Relaxed structures from a DFT study of the gas-phase reaction Al(CH3CH(CH3)O)(CH3)2 + Si(OH)(CH3)(OSiH3)2 → Al(OSi(CH3)(OSiH3)2)(CH3CH(CH3)O)(CH3) + CH4; second reactant: a molecular model of a silanol beside a methyl, surface modeled: a low-k organosilicate

They can include metastable forms and fragments. Learned potentials proposed many of the starting structures.

A free molecule (1 C, 10 H, 3 O and 3 Si atoms, singlet), relaxed in ωB97X-D3(BJ):
17
pbc="F F F"
C -1.746 -1.769 0.088
H -2.49 -1.798 0.898
H -2.266 -1.937 -0.867
H -1.03 -2.592 0.24
Si -0.872 -0.15 0.068
O -1.956 1.039 -0.253
H -1.775 1.918 0.092
O 0.307 -0.181 -1.07
Si 1.034 0.929 -2.035
H 0.874 2.292 -1.461
H 2.478 0.604 -2.127
H 0.43 0.901 -3.391
O -0.143 0.178 1.499
Si 1.431 0.145 1.968
H 2.24 1.07 1.129
H 1.498 0.579 3.384
H 1.985 -1.228 1.84

A free molecule (1 Al, 5 C, 19 H, 4 O and 3 Si atoms, singlet), relaxed in ωB97X-D3(BJ):
32
pbc="F F F"
Al 0.72 0.336 -1.079
C 1.002 1.36 -2.698
H 1.463 0.743 -3.487
H 1.684 2.206 -2.508
H 0.065 1.779 -3.097
C -2.432 1.673 -0.622
H -2.916 0.686 -0.595
H -3.198 2.438 -0.418
H -2.043 1.845 -1.64
C -1.302 1.743 0.402
H -1.733 1.576 1.407
C -0.602 3.099 0.399
H 0.216 3.106 1.136
H -1.304 3.91 0.651
H -0.178 3.313 -0.597
O -0.363 0.706 0.187
C 2.775 -3.295 0.646
H 3.74 -2.871 0.965
H 2.913 -3.762 -0.34
H 2.489 -4.076 1.367
Si 1.492 -1.975 0.571
O 1.833 -0.852 -0.546
O 0.034 -2.643 0.134
Si -1.099 -2.217 -0.941
H -1.391 -3.339 -1.864
H -2.339 -1.726 -0.306
H -0.583 -1.108 -1.838
O 1.303 -1.326 2.053
Si 0.187 -0.509 2.933
H 0.311 -0.986 4.336
H -1.195 -0.786 2.468
H 0.451 0.95 2.921

The reactants' complex (1 Al, 6 C, 23 H, 4 O and 3 Si atoms, singlet), relaxed in ωB97X-D3(BJ):
37
pbc="F F F"
Al 0.389 1.078 0.842
C -0.443 2.861 0.766
H -1.376 2.877 0.174
H 0.235 3.596 0.296
H -0.676 3.262 1.77
C 1.905 0.783 2.047
H 2.812 1.318 1.715
H 1.677 1.148 3.064
H 2.174 -0.283 2.137
C 0.276 1.509 -2.664
H -0.717 1.123 -2.932
H 0.138 2.445 -2.099
H 0.817 1.744 -3.595
C 1.055 0.492 -1.829
H 1.169 -0.432 -2.427
C 2.451 1.021 -1.497
H 3.03 1.211 -2.415
H 3.007 0.305 -0.874
H 2.383 1.975 -0.945
O 0.344 0.144 -0.653
C -2.265 -2.327 2.712
H -1.66 -2.286 3.63
H -3.219 -1.809 2.894
H -2.491 -3.382 2.495
Si -1.352 -1.58 1.3
O -1.07 0.061 1.669
H -1.848 0.615 1.804
O -2.249 -1.636 -0.04
Si -2.473 -0.845 -1.472
H -2.523 0.618 -1.237
H -1.447 -1.211 -2.47
H -3.802 -1.289 -1.968
O 0.113 -2.216 1.135
Si 1.169 -2.594 -0.082
H 0.514 -2.551 -1.407
H 2.377 -1.748 -0.029
H 1.579 -3.999 0.184
